Relaxed point defects in CuInS2 (I-42d)

Each is one defect in a periodic cell, named by the atoms that it adds and removes. Nearby atoms may have rearranged, and its site needn't be the most stable one. Unless it was free, the lattice is the bulk crystal's, which may come from another functional.

Zn in place of one In atom (Cu12In11S24Zn, charge -1), relaxed in r2SCAN:
48
Lattice="2.761 -8.2829 -5.5651 2.761 8.2829 -5.5651 8.2829 -2.761 5.5651" pbc="T T T"
Cu 5.546 -2.729 -8.314
In 8.222 -0.023 -8.291
Cu 5.515 2.739 -8.307
S 4.138 -3.995 -6.961
S 6.834 -1.47 -6.883
S 4.22 1.47 -6.881
In 5.535 -5.525 -5.567
Cu 8.258 -2.743 -5.589
Zn 5.522 -0.004 -5.577
In 11.038 -0.001 -5.555
Cu 2.787 2.738 -5.591
Cu 8.249 2.726 -5.559
Cu 2.785 -2.739 -5.548
S 4.054 -1.304 -4.267
S 6.987 1.299 -4.264
S 3.989 -6.896 -4.178
S 7.054 -4.137 -4.173
S 12.578 -4.148 -4.181
S 9.531 -1.406 -4.165
S 3.979 4.15 -4.175
In 5.544 2.702 -2.858
Cu 8.288 -5.521 -2.788
In 5.486 -2.699 -2.848
Cu 2.786 -0.023 -2.835
Cu 8.26 0.011 -2.828
Cu 8.261 5.512 -2.795
In 11.109 -2.729 -2.728
S 9.652 -9.822 -1.404
S 6.906 -6.753 -1.398
S 4.159 -4.267 -1.413
S 9.671 -4.298 -1.405
S 1.387 -1.225 -1.413
S 6.896 -1.227 -1.399
S 4.136 1.222 -1.412
S 9.658 1.216 -1.41
S 6.87 4.274 -1.416
In 2.761 -2.766 -0.005
In 8.272 -2.774 -0.02
Cu 0.005 0 -0.006
Cu 5.511 -0.002 -0.005
In 8.282 2.772 -0.018
S 9.829 -6.906 1.39
S 6.734 -4.156 1.377
S 4.265 -1.364 1.402
S 9.806 -1.388 1.374
S 6.752 1.378 1.379
In 8.281 -5.529 2.773
In 8.287 -0.006 2.777

Zn in place of one In atom (Cu12In11S24Zn, charge +1), loosely relaxed in r2SCAN:
48
Lattice="2.761 -8.2829 -5.5651 2.761 8.2829 -5.5651 8.2829 -2.761 5.5651" pbc="T T T"
Cu 5.543 -2.742 -8.447
In 8.253 -0.025 -8.381
Cu 5.509 2.724 -8.367
S 4.189 -3.952 -6.99
S 6.887 -1.547 -7.012
S 4.125 1.524 -6.998
Zn 5.503 -0.018 -6.128
Cu 8.28 -2.758 -5.611
In 11.042 -0.022 -5.583
In 5.45 -5.433 -5.442
S 3.946 -6.928 -4.188
S 12.567 -4.15 -4.25
S 7.077 -4.08 -4.152
S 9.468 -1.365 -4.211
S 3.964 4.105 -4.249
S 4.664 -0.683 -3.922
S 6.379 0.69 -3.941
In 11.057 -2.731 -2.862
Cu 8.272 -5.486 -2.776
In 11.044 2.715 -2.764
Cu 8.254 5.516 -2.751
In 5.688 -2.689 -2.663
Cu 8.175 -0.094 -2.726
Cu 2.9 0.065 -2.657
In 5.36 2.739 -2.72
S 4.131 -4.245 -1.489
S 1.432 -1.245 -1.452
S 9.661 -9.838 -1.407
S 6.908 -6.784 -1.434
S 9.662 -4.233 -1.423
S 9.608 1.182 -1.445
S 6.857 4.248 -1.444
S 6.973 -1.242 -1.152
S 4.109 1.289 -1.165
Cu 5.838 -5.152 -0.359
Cu 10.732 -5.849 -0.344
Cu 0.03 -0.031 -0.06
In 2.769 -2.76 0.008
Cu 10.995 -0.051 -0.037
In 8.255 2.737 -0.029
In 8.368 -2.816 0.142
Cu 5.528 0.022 0.119
S 9.824 -6.913 1.379
S 6.724 -4.176 1.437
S 4.292 -1.41 1.407
S 6.767 1.408 1.447
S 9.884 -1.395 1.466
In 8.299 -0.01 2.801

Zn in place of one In atom (Cu12In11S24Zn, atomic moments summing to 0.9 μB), relaxed in r2SCAN:
48
Lattice="2.761 -8.2829 -5.5651 2.761 8.2829 -5.5651 8.2829 -2.761 5.5651" pbc="T T T"
Cu 5.549 -2.727 -8.316
In 8.225 -0.023 -8.293
Cu 5.512 2.742 -8.31
S 4.137 -3.995 -6.96
S 6.833 -1.478 -6.883
S 4.221 1.473 -6.883
In 5.531 -5.526 -5.56
Cu 8.264 -2.744 -5.589
Zn 5.521 -0.005 -5.57
In 11.042 0 -5.562
Cu 2.791 2.741 -5.592
Cu 8.246 2.729 -5.563
Cu 2.793 -2.729 -5.546
S 4.052 -1.302 -4.266
S 6.989 1.299 -4.264
S 3.98 -6.898 -4.175
S 12.584 -4.15 -4.185
S 7.053 -4.136 -4.172
S 9.528 -1.402 -4.168
S 3.974 4.146 -4.172
Cu 8.289 -5.518 -2.789
In 5.486 -2.7 -2.84
Cu 2.793 -0.016 -2.83
Cu 8.262 0.014 -2.832
In 5.545 2.697 -2.847
Cu 8.264 5.516 -2.8
In 11.106 -2.734 -2.73
S 9.652 -9.827 -1.407
S 6.901 -6.751 -1.398
S 4.154 -4.269 -1.41
S 9.672 -4.3 -1.406
S 1.384 -1.224 -1.414
S 6.898 -1.225 -1.399
S 4.135 1.219 -1.405
S 9.66 1.212 -1.414
S 6.875 4.279 -1.419
In 2.758 -2.76 -0.002
In 8.268 -2.778 -0.017
Cu 0.006 0.004 -0.008
Cu 5.515 -0.002 -0.005
In 8.278 2.767 -0.013
S 9.834 -6.909 1.387
S 6.729 -4.158 1.376
S 4.264 -1.364 1.401
S 9.81 -1.392 1.372
S 6.748 1.377 1.38
In 8.285 -5.528 2.767
In 8.285 -0.009 2.777
